Relaxed surfaces of FeNbSe3 (P21/m)

Miller indices refer to the conventional cell with roughly a = 7.5 Å, b = 3.4 Å, c = 9.9 Å, beta = 112.4°. A slab's termination, or an adsorbate's site, needn't be the most stable one. Unless it was free, the lattice is the bulk crystal's, which may come from another functional.

A (100) slab (4 Fe, 4 Nb and 12 Se atoms), relaxed in r2SCAN+rVV10:
20
Lattice="3.5188 0 0 0 9.8927 0 0 0 25.1229" pbc="T T F"
Se 2.639 2.337 7.375
Se 2.639 6.034 8.011
Se 0.88 9.229 7.993
Fe 2.639 3.883 9.143
Nb 0.88 1.727 9.175
Nb 2.639 8.166 9.642
Fe 0.88 6.009 9.663
Se 2.639 0.67 10.829
Se 0.88 3.86 10.795
Se 0.88 7.555 11.432
Se 2.639 5.368 13.691
Se 0.88 2.361 14.293
Se 2.639 9.064 14.328
Nb 0.88 4.758 15.481
Fe 2.639 6.915 15.46
Nb 2.639 1.304 15.948
Fe 0.88 9.04 15.98
Se 2.639 3.694 17.13
Se 0.88 6.89 17.112
Se 0.88 0.694 17.748
